Relaxed surfaces of RuMg3W4O16 (P-1)

Miller indices refer to the conventional cell with roughly a = 9.9 Å, b = 5.7 Å, c = 10.6 Å, alpha = 90.0°, beta = 117.8°, gamma = 90.1°. A slab's termination, or an adsorbate's site, needn't be the most stable one. Unless it was free, the lattice is the bulk crystal's, which may come from another functional.

A (010) slab with CO added as an adsorbate (1 C, 12 Mg, 65 O, 4 Ru and 16 W atoms), relaxed in r2SCAN+U with the first 32 atoms held:
98
Lattice="9.8844 0 0 -4.9361 9.319 0 0 0 24.7726" pbc="T T F"
O 2.08 1.15 6.092
O 0.312 3.389 6.084
O 5.234 3.47 6.138
O -2.774 5.839 6.103
O 2.157 5.919 6.097
O 0.399 8.164 6.1
O 7.009 1.227 6.227
O 5.34 8.096 6.203
Ru 8.642 0.004 6.321
Mg 3.708 0.002 6.603
Mg -1.207 4.642 6.649
Mg 3.669 4.673 6.697
W 1.185 2.261 7.154
W 6.102 2.373 7.241
W -3.634 6.943 7.209
W 1.279 7.044 7.166
O -0.374 1.233 7.65
O 4.591 1.308 7.714
O 2.683 3.315 7.678
O 7.666 3.38 7.725
O -0.221 5.974 7.662
O 4.697 5.956 7.724
O -2.111 7.989 7.671
O 2.837 8.1 7.652
O 0.261 3.305 8.83
O 2.218 6.028 8.831
O 2.104 1.276 8.87
O 7.045 1.345 8.942
O 5.179 3.358 8.897
O -2.732 5.952 8.872
O 0.35 8.021 8.87
O 5.334 8.002 8.91
W 3.645 2.307 9.341
W 8.584 2.355 9.319
W -1.186 6.993 9.303
W 3.767 7.022 9.322
Mg 1.238 4.669 10.112
Mg 6.155 0.014 10.168
Mg 6.149 4.675 10.167
Ru 1.251 0.001 10.31
O -0.47 1.148 10.42
O 2.915 3.527 10.432
O -0.452 5.796 10.426
O -1.99 8.179 10.391
O 2.964 8.197 10.441
O 4.416 1.137 10.456
O 7.874 3.532 10.468
O 4.454 5.826 10.469
O 1.952 1.164 11.834
O 0.468 3.532 11.805
O 5.369 3.566 11.833
O -2.956 5.83 11.807
O 1.998 5.84 11.823
O 0.496 8.224 11.812
O 6.904 1.18 11.885
O 5.386 8.212 11.866
Ru 8.598 0.041 11.97
Mg 3.693 0.025 12.107
Mg -1.229 4.677 12.096
Mg 3.676 4.695 12.151
W 1.269 7.051 12.924
W 1.158 2.341 12.958
W 6.096 2.373 12.965
W -3.672 6.994 12.958
O -2.137 8.017 13.34
O 4.56 1.342 13.387
O -0.418 1.358 13.365
O 2.699 3.36 13.424
O 7.65 3.406 13.398
O -0.27 6.003 13.367
O 4.651 6.06 13.442
O 2.809 8.081 13.404
O 0.311 8.059 14.548
O 2.092 1.272 14.616
O 7.027 1.364 14.597
O 0.22 3.397 14.551
O 5.142 3.38 14.592
O -2.758 5.985 14.558
O 2.216 6.044 14.578
O 5.264 8.124 14.657
W -1.186 6.992 15.026
W 3.621 2.318 15.088
W 8.547 2.408 15.055
W 3.701 7.095 15.136
Mg 1.246 4.685 15.575
Mg 6.109 4.71 15.623
Mg 6.121 0.046 15.672
O -0.445 1.261 16.084
O -0.321 5.887 16.117
O -2.072 8.129 16.063
Ru -3.777 9.29 16.065
O 4.509 1.208 16.159
O 2.763 3.454 16.158
O 7.692 3.522 16.151
O 4.558 5.93 16.171
O 2.766 8.182 16.186
C -4.381 8.42 17.539
O 5.195 7.937 18.539

A (010) slab with H2O added as an adsorbate (2 H, 12 Mg, 65 O, 4 Ru and 16 W atoms), relaxed in r2SCAN+U with the first 32 atoms held:
99
Lattice="9.8844 0 0 -4.9361 9.319 0 0 0 24.7726" pbc="T T F"
O 2.08 1.15 6.092
O 0.312 3.389 6.084
O 5.234 3.47 6.138
O -2.774 5.839 6.103
O 2.157 5.919 6.097
O 0.399 8.164 6.1
O 7.009 1.227 6.227
O 5.34 8.096 6.203
Ru 8.642 0.004 6.321
Mg 3.708 0.002 6.603
Mg -1.207 4.642 6.649
Mg 3.669 4.673 6.697
W 1.185 2.261 7.154
W 6.102 2.373 7.241
W -3.634 6.943 7.209
W 1.279 7.044 7.166
O -0.374 1.233 7.65
O 4.591 1.308 7.714
O 2.683 3.315 7.678
O 7.666 3.38 7.725
O -0.221 5.974 7.662
O 4.697 5.956 7.724
O -2.111 7.989 7.671
O 2.837 8.1 7.652
O 0.261 3.305 8.83
O 2.218 6.028 8.831
O 2.104 1.276 8.87
O 7.045 1.345 8.942
O 5.179 3.358 8.897
O -2.732 5.952 8.872
O 0.35 8.021 8.87
O 5.334 8.002 8.91
W 3.644 2.31 9.339
W 8.582 2.362 9.322
W -1.186 6.993 9.306
W 3.772 7.016 9.321
Mg 6.159 0.012 10.147
Mg 1.232 4.672 10.118
Mg 6.157 4.681 10.179
Ru -3.689 9.316 10.313
O -0.47 1.153 10.417
O 2.907 3.524 10.435
O -0.458 5.798 10.436
O -1.995 8.177 10.393
O 2.971 8.194 10.436
O 4.416 1.14 10.454
O 7.87 3.531 10.473
O 4.459 5.826 10.475
O 0.495 8.205 11.733
O 1.932 1.165 11.843
O 0.428 3.535 11.796
O 5.355 3.556 11.818
O -2.934 5.837 11.834
O 1.994 5.82 11.833
O 6.895 1.157 11.906
O 5.418 8.204 11.892
Ru 8.608 0.034 11.964
Mg 3.699 0.023 12.087
Mg -1.232 4.704 12.147
Mg 3.676 4.698 12.152
W 1.11 2.341 12.947
W 1.268 7.081 12.893
W 6.05 2.35 12.954
W -3.626 6.999 13.009
O -0.471 1.353 13.37
O 4.491 1.376 13.375
O 2.629 3.376 13.433
O 7.593 3.402 13.393
O -0.233 6.044 13.444
O -2.074 8.045 13.384
O 2.836 8.067 13.372
O 4.706 6.026 13.473
O 0.321 8.216 14.364
O 0.15 3.384 14.522
O 2.023 1.3 14.633
O 6.943 1.352 14.642
O 5.096 3.405 14.57
O -2.693 6.076 14.603
O 2.193 6.116 14.624
O 5.266 8.164 14.598
W 8.466 2.392 15.027
W 3.591 2.36 15.099
W 3.721 7.131 15.12
W -1.11 7.209 15.091
Mg 1.218 4.686 15.475
Mg 6.066 4.788 15.513
Mg 1.136 9.295 15.822
Ru 1.108 0.086 15.938
O -2.241 8.255 15.954
O -0.501 1.298 16.081
O 7.647 3.587 16.118
H -1.227 4.854 16.096
O -0.558 5.582 16.107
O 4.464 1.284 16.186
O 2.716 3.498 16.155
O 4.595 6 16.19
O 2.938 8.29 16.187
O 0.162 7.801 16.671
H -0.221 7.603 17.527

A (010) slab with H2O added as an adsorbate (2 H, 12 Mg, 65 O, 4 Ru and 16 W atoms), relaxed in r2SCAN+U with the first 32 atoms held:
99
Lattice="9.8844 0 0 -4.9361 9.319 0 0 0 24.7726" pbc="T T F"
O 2.08 1.15 6.092
O 0.312 3.389 6.084
O 5.234 3.47 6.138
O -2.774 5.839 6.103
O 2.157 5.919 6.097
O 0.399 8.164 6.1
O 7.009 1.227 6.227
O 5.34 8.096 6.203
Ru 8.642 0.004 6.321
Mg 3.708 0.002 6.603
Mg -1.207 4.642 6.649
Mg 3.669 4.673 6.697
W 1.185 2.261 7.154
W 6.102 2.373 7.241
W -3.634 6.943 7.209
W 1.279 7.044 7.166
O -0.374 1.233 7.65
O 4.591 1.308 7.714
O 2.683 3.315 7.678
O 7.666 3.38 7.725
O -0.221 5.974 7.662
O 4.697 5.956 7.724
O -2.111 7.989 7.671
O 2.837 8.1 7.652
O 0.261 3.305 8.83
O 2.218 6.028 8.831
O 2.104 1.276 8.87
O 7.045 1.345 8.942
O 5.179 3.358 8.897
O -2.732 5.952 8.872
O 0.35 8.021 8.87
O 5.334 8.002 8.91
W 3.645 2.309 9.34
W 8.583 2.359 9.319
W -1.186 6.991 9.304
W 3.769 7.018 9.321
Mg 1.235 4.674 10.121
Mg 6.155 0.012 10.163
Mg 6.153 4.672 10.179
Ru 1.252 0.003 10.301
O -0.471 1.147 10.415
O 2.912 3.527 10.435
O -0.453 5.8 10.432
O -1.988 8.182 10.388
O 2.962 8.194 10.437
O 4.418 1.14 10.456
O 7.872 3.527 10.474
O 4.455 5.821 10.47
O 1.941 1.168 11.83
O 0.447 3.537 11.797
O 5.367 3.551 11.848
O -2.944 5.826 11.808
O 2 5.845 11.844
O 0.498 8.231 11.814
O 5.393 8.209 11.85
O 6.901 1.168 11.907
Ru 8.6 0.037 11.962
Mg 3.691 0.036 12.096
Mg -1.235 4.681 12.123
Mg 3.674 4.688 12.151
W 1.124 2.336 12.947
W -3.655 7.011 12.95
W 1.287 7.081 12.935
W 6.079 2.35 12.983
O -2.112 8.02 13.328
O -0.439 1.348 13.36
O 4.531 1.351 13.398
O 2.665 3.354 13.431
O 7.627 3.392 13.423
O -0.244 6.008 13.393
O 4.678 6.042 13.433
O 2.838 8.08 13.398
O 0.182 3.395 14.537
O 2.055 1.28 14.614
O 5.121 3.397 14.603
O -2.714 5.984 14.552
O 2.248 6.053 14.599
O 0.348 8.075 14.56
O 5.326 8.109 14.614
O 6.985 1.349 14.652
W -1.16 7.004 15.021
W 3.603 2.358 15.097
W 8.518 2.396 15.07
W 3.768 7.068 15.113
Mg 1.222 4.69 15.52
Mg 6.151 4.705 15.602
Mg 6.143 0.003 15.835
Ru 1.203 0.046 15.938
O -2.066 8.16 16.039
O -0.431 1.251 16.062
O 4.452 1.25 16.179
O 2.719 3.479 16.166
O 7.694 3.517 16.188
O -0.286 5.931 16.16
O 4.645 5.944 16.185
O 2.931 8.198 16.181
H -0.488 8.722 17.529
O 0.457 8.518 17.596
H 0.507 7.557 17.671

A (010) slab with H2O added as an adsorbate (2 H, 12 Mg, 65 O, 4 Ru and 16 W atoms), relaxed in r2SCAN+U with the first 32 atoms held:
99
Lattice="9.8844 0 0 -4.9361 9.319 0 0 0 24.7726" pbc="T T F"
O 2.08 1.15 6.092
O 0.312 3.389 6.084
O 5.234 3.47 6.138
O -2.774 5.839 6.103
O 2.157 5.919 6.097
O 0.399 8.164 6.1
O 7.009 1.227 6.227
O 5.34 8.096 6.203
Ru 8.642 0.004 6.321
Mg 3.708 0.002 6.603
Mg -1.207 4.642 6.649
Mg 3.669 4.673 6.697
W 1.185 2.261 7.154
W 6.102 2.373 7.241
W -3.634 6.943 7.209
W 1.279 7.044 7.166
O -0.374 1.233 7.65
O 4.591 1.308 7.714
O 2.683 3.315 7.678
O 7.666 3.38 7.725
O -0.221 5.974 7.662
O 4.697 5.956 7.724
O -2.111 7.989 7.671
O 2.837 8.1 7.652
O 0.261 3.305 8.83
O 2.218 6.028 8.831
O 2.104 1.276 8.87
O 7.045 1.345 8.942
O 5.179 3.358 8.897
O -2.732 5.952 8.872
O 0.35 8.021 8.87
O 5.334 8.002 8.91
W 3.646 2.307 9.341
W 8.584 2.357 9.319
W -1.186 6.992 9.303
W 3.767 7.022 9.323
Mg 1.238 4.668 10.117
Mg 6.156 0.014 10.166
Mg 6.148 4.677 10.172
Ru 1.251 0 10.303
O -0.471 1.147 10.418
O 2.915 3.527 10.433
O -0.45 5.799 10.429
O -1.988 8.18 10.389
O 2.963 8.197 10.442
O 4.417 1.137 10.455
O 7.872 3.531 10.469
O 4.452 5.826 10.472
O 1.951 1.165 11.822
O 0.463 3.536 11.806
O 5.366 3.565 11.837
O -2.957 5.837 11.807
O 2.004 5.841 11.839
O 0.498 8.222 11.816
O 6.903 1.183 11.886
O 5.385 8.217 11.86
Ru 8.597 0.045 11.969
Mg 3.693 0.03 12.102
Mg -1.234 4.678 12.102
Mg 3.677 4.69 12.162
W 1.263 7.052 12.931
W 1.152 2.333 12.952
W 6.095 2.374 12.968
W -3.662 7.013 12.956
O -2.122 8.016 13.337
O 4.564 1.332 13.392
O -0.427 1.361 13.367
O 2.69 3.35 13.43
O 7.637 3.415 13.406
O -0.259 5.997 13.377
O 2.811 8.09 13.411
O 4.66 6.057 13.454
O 2.088 1.252 14.583
O 7.029 1.366 14.599
O 0.216 3.393 14.554
O 5.122 3.372 14.595
O -2.754 5.989 14.552
O 2.245 6.051 14.595
O 0.323 8.049 14.56
O 5.282 8.153 14.619
W -1.188 6.989 15.045
W 3.611 2.29 15.093
W 8.55 2.408 15.069
W 3.735 7.12 15.097
Mg 1.253 4.682 15.559
Mg 6.113 4.702 15.584
Mg 6.129 0.046 15.658
Ru 1.199 0.022 16.029
O -0.437 1.267 16.103
O -0.309 5.886 16.133
O -2.095 8.116 16.074
O 4.513 1.188 16.164
O 2.751 3.432 16.164
O 7.68 3.521 16.161
O 4.627 6.005 16.203
O 2.828 8.213 16.195
H 5.244 7.355 17.482
H 4.327 8.567 17.616
O 5.265 8.312 17.673

A (010) slab (12 Mg, 64 O, 4 Ru and 16 W atoms), relaxed in r2SCAN+U with the first 32 atoms held:
96
Lattice="9.8844 0 0 -4.9361 9.319 0 0 0 24.7726" pbc="T T F"
O 2.08 1.15 6.092
O 0.312 3.389 6.084
O 5.234 3.47 6.138
O -2.774 5.839 6.103
O 2.157 5.919 6.097
O 0.399 8.164 6.1
O 7.009 1.227 6.227
O 5.34 8.096 6.203
Ru 8.642 0.004 6.321
Mg 3.708 0.002 6.603
Mg -1.207 4.642 6.649
Mg 3.669 4.673 6.697
W 1.185 2.261 7.154
W 6.102 2.373 7.241
W -3.634 6.943 7.209
W 1.279 7.044 7.166
O -0.374 1.233 7.65
O 4.591 1.308 7.714
O 2.683 3.315 7.678
O 7.666 3.38 7.725
O -0.221 5.974 7.662
O 4.697 5.956 7.724
O -2.111 7.989 7.671
O 2.837 8.1 7.652
O 0.261 3.305 8.83
O 2.218 6.028 8.831
O 2.104 1.276 8.87
O 7.045 1.345 8.942
O 5.179 3.358 8.897
O -2.732 5.952 8.872
O 0.35 8.021 8.87
O 5.334 8.002 8.91
W 3.645 2.307 9.341
W 8.584 2.356 9.319
W -1.187 6.992 9.304
W 3.768 7.021 9.323
Mg 1.239 4.672 10.113
Mg 6.155 0.013 10.166
Mg 6.149 4.676 10.172
Ru 1.252 0.001 10.306
O -0.47 1.147 10.418
O 2.914 3.526 10.435
O -0.451 5.798 10.428
O -1.988 8.18 10.388
O 2.963 8.195 10.441
O 4.416 1.138 10.458
O 7.872 3.53 10.469
O 4.451 5.823 10.47
O 1.951 1.165 11.832
O 0.462 3.538 11.802
O 5.364 3.564 11.844
O -2.959 5.831 11.803
O 1.999 5.836 11.838
O 0.496 8.223 11.814
O 6.902 1.181 11.884
O 5.383 8.214 11.856
Ru 8.597 0.042 11.967
Mg 3.694 0.03 12.107
Mg -1.235 4.686 12.1
Mg 3.675 4.691 12.16
W 1.145 2.34 12.949
W 1.268 7.055 12.931
W 6.1 2.369 12.968
W -3.67 7.005 12.953
O -2.131 8.016 13.33
O 4.562 1.341 13.402
O -0.422 1.359 13.361
O 2.695 3.332 13.441
O 7.645 3.41 13.4
O -0.266 6.003 13.374
O 4.653 6.056 13.442
O 2.809 8.086 13.403
O 0.216 3.404 14.548
O -2.752 5.98 14.548
O 2.077 1.26 14.619
O 7.023 1.372 14.6
O 5.133 3.387 14.61
O 2.231 6.047 14.595
O 0.322 8.054 14.558
O 5.287 8.129 14.623
W -1.189 6.989 15.032
W 3.634 2.316 15.106
W 8.547 2.417 15.063
W 3.728 7.101 15.118
Mg 1.246 4.687 15.575
Mg 6.119 4.719 15.623
Mg 6.142 0.039 15.668
Ru 1.207 0.039 15.952
O -2.096 8.133 16.045
O -0.426 1.266 16.07
O -0.32 5.892 16.133
O 4.515 1.197 16.171
O 2.757 3.441 16.176
O 7.686 3.522 16.168
O 4.601 5.972 16.189
O 2.834 8.212 16.181
